Relaxed structures: Cu3AsS4

A uniaxial stress strained Cu3AsS4 along [100]. Positive strain is tensile. The atoms and the rest of the lattice relaxed, so that the only stress is the imposed one.

Cu3AsS4 (I-42m), relaxed in HSE03:
{"group": "I-42m", "cell": {"a": 5.309, "c": 10.499}, "sites": [["As", "2b", 0, 0, 0.5], ["Cu", "2a", 0, 0, 0], ["Cu", "4d", 0, 0.5, 0.25], ["S", "8i", 0.2401, 0.2401, 0.3765]]}

Cu3AsS4 (I-42m), +1% uniaxial strain along [100], relaxed in r2SCAN:
{"group": "I222", "cell": {"a": 5.239, "b": 5.312, "c": 10.442}, "sites": [["As", "2c", 0, 0, 0.5], ["Cu", "2a", 0, 0, 0], ["Cu", "4j", 0, 0.5, 0.2506], ["S", "8k", 0.2472, 0.2463, 0.6259]]}

Cu3AsS4 (I-42m), +1% uniaxial strain along [100], relaxed in PBEsol:
{"group": "I222", "cell": {"a": 5.209, "b": 5.279, "c": 10.366}, "sites": [["As", "2c", 0, 0, 0.5], ["Cu", "2a", 0, 0, 0], ["Cu", "4j", 0, 0.5, 0.2505], ["S", "8k", 0.2479, 0.2487, 0.1277]]}

Cu3AsS4 (I-42m), +1% uniaxial strain along [100], relaxed in HSE03:
{"group": "I222", "cell": {"a": 5.292, "b": 5.362, "c": 10.457}, "sites": [["As", "2c", 0, 0, 0.5], ["Cu", "2a", 0, 0, 0], ["Cu", "4j", 0, 0.5, 0.2508], ["S", "8k", 0.2404, 0.2393, 0.6236]]}

Cu3AsS4 (I-42m), +1% uniaxial strain along [100], relaxed in HSE06:
{"group": "I222", "cell": {"a": 5.288, "b": 5.358, "c": 10.448}, "sites": [["As", "2c", 0, 0, 0.5], ["Cu", "2a", 0, 0, 0], ["Cu", "4j", 0, 0.5, 0.2508], ["S", "8k", 0.2399, 0.2388, 0.6234]]}

Cu3AsS4 (I-42m), +2% uniaxial strain along [100], relaxed in r2SCAN:
{"group": "I222", "cell": {"a": 5.222, "b": 5.364, "c": 10.4}, "sites": [["As", "2c", 0, 0, 0.5], ["Cu", "2a", 0, 0, 0], ["Cu", "4j", 0, 0.5, 0.2512], ["S", "8k", 0.2474, 0.2457, 0.626]]}

Cu3AsS4 (I-42m), +2% uniaxial strain along [100], relaxed in PBEsol:
{"group": "I222", "cell": {"a": 5.191, "b": 5.332, "c": 10.324}, "sites": [["As", "2c", 0, 0, 0.5], ["Cu", "2a", 0, 0, 0], ["Cu", "4j", 0, 0.5, 0.251], ["S", "8k", 0.2475, 0.2492, 0.1278]]}

Cu3AsS4 (I-42m), +2% uniaxial strain along [100], relaxed in HSE03:
{"group": "I222", "cell": {"a": 5.275, "b": 5.415, "c": 10.416}, "sites": [["As", "2c", 0, 0, 0.5], ["Cu", "2a", 0, 0, 0], ["Cu", "4j", 0, 0.5, 0.2516], ["S", "8k", 0.2407, 0.2385, 0.6237]]}

Cu3AsS4 (I-42m), +2% uniaxial strain along [100], relaxed in HSE06:
{"group": "I222", "cell": {"a": 5.271, "b": 5.411, "c": 10.407}, "sites": [["As", "2c", 0, 0, 0.5], ["Cu", "2a", 0, 0, 0], ["Cu", "4j", 0, 0.5, 0.2516], ["S", "8k", 0.2402, 0.2379, 0.6235]]}

Cu3AsS4 (I-42m), +3% uniaxial strain along [100], relaxed in r2SCAN:
{"group": "I222", "cell": {"a": 5.205, "b": 5.417, "c": 10.358}, "sites": [["As", "2c", 0, 0, 0.5], ["Cu", "2a", 0, 0, 0], ["Cu", "4j", 0, 0.5, 0.2518], ["S", "8k", 0.2477, 0.2451, 0.6261]]}

Cu3AsS4 (I-42m), +3% uniaxial strain along [100], relaxed in PBEsol:
{"group": "I222", "cell": {"a": 5.173, "b": 5.384, "c": 10.281}, "sites": [["As", "2c", 0, 0, 0.5], ["Cu", "2a", 0, 0, 0], ["Cu", "4j", 0, 0.5, 0.2516], ["S", "8k", 0.2471, 0.2497, 0.1279]]}

Cu3AsS4 (I-42m), +3% uniaxial strain along [100], relaxed in r2SCAN+rVV10:
{"group": "I222", "cell": {"a": 5.183, "b": 5.395, "c": 10.311}, "sites": [["As", "2c", 0, 0, 0.5], ["Cu", "2a", 0, 0, 0], ["Cu", "4j", 0, 0.5, 0.252], ["S", "8k", 0.2486, 0.2457, 0.6263]]}

Cu3AsS4 (I-42m), +3% uniaxial strain along [100], relaxed in HSE03:
{"group": "I222", "cell": {"a": 5.258, "b": 5.468, "c": 10.375}, "sites": [["As", "2c", 0, 0, 0.5], ["Cu", "2a", 0, 0, 0], ["Cu", "4j", 0, 0.5, 0.2525], ["S", "8k", 0.2408, 0.2375, 0.6238]]}

Cu3AsS4 (I-42m), +3% uniaxial strain along [100], relaxed in HSE06:
{"group": "I222", "cell": {"a": 5.255, "b": 5.464, "c": 10.365}, "sites": [["As", "2c", 0, 0, 0.5], ["Cu", "2a", 0, 0, 0], ["Cu", "4j", 0, 0.5, 0.2525], ["S", "8k", 0.2405, 0.2371, 0.6236]]}

Cu3AsS4 (I-42m), +3% uniaxial strain along [100], other dimensions held, relaxed in r2SCAN:
{"group": "I222", "cell": {"a": 5.259, "b": 5.417, "c": 10.482}, "sites": [["As", "2c", 0, 0, 0.5], ["Cu", "2a", 0, 0, 0], ["Cu", "4j", 0, 0.5, 0.2513], ["S", "8k", 0.2473, 0.2455, 0.626]]}

Cu3AsS4 (I-42m), +3% uniaxial strain along [100], other dimensions held, relaxed in PBEsol:
{"group": "I222", "cell": {"a": 5.227, "b": 5.384, "c": 10.409}, "sites": [["As", "2c", 0, 0, 0.5], ["Cu", "2a", 0, 0, 0], ["Cu", "4j", 0, 0.5, 0.251], ["S", "8k", 0.2473, 0.2491, 0.1279]]}

Cu3AsS4 (I-42m), +3% uniaxial strain along [100], other dimensions held, relaxed in HSE03:
{"group": "I222", "cell": {"a": 5.309, "b": 5.468, "c": 10.501}, "sites": [["As", "2c", 0, 0, 0.5], ["Cu", "2a", 0, 0, 0], ["Cu", "4j", 0, 0.5, 0.2517], ["S", "8k", 0.2396, 0.2373, 0.6234]]}

Cu3AsS4 (I-42m), +3% uniaxial strain along [100], other dimensions held, relaxed in HSE06:
{"group": "I222", "cell": {"a": 5.305, "b": 5.464, "c": 10.49}, "sites": [["As", "2c", 0, 0, 0.5], ["Cu", "2a", 0, 0, 0], ["Cu", "4j", 0, 0.5, 0.2517], ["S", "8k", 0.2392, 0.2368, 0.6232]]}
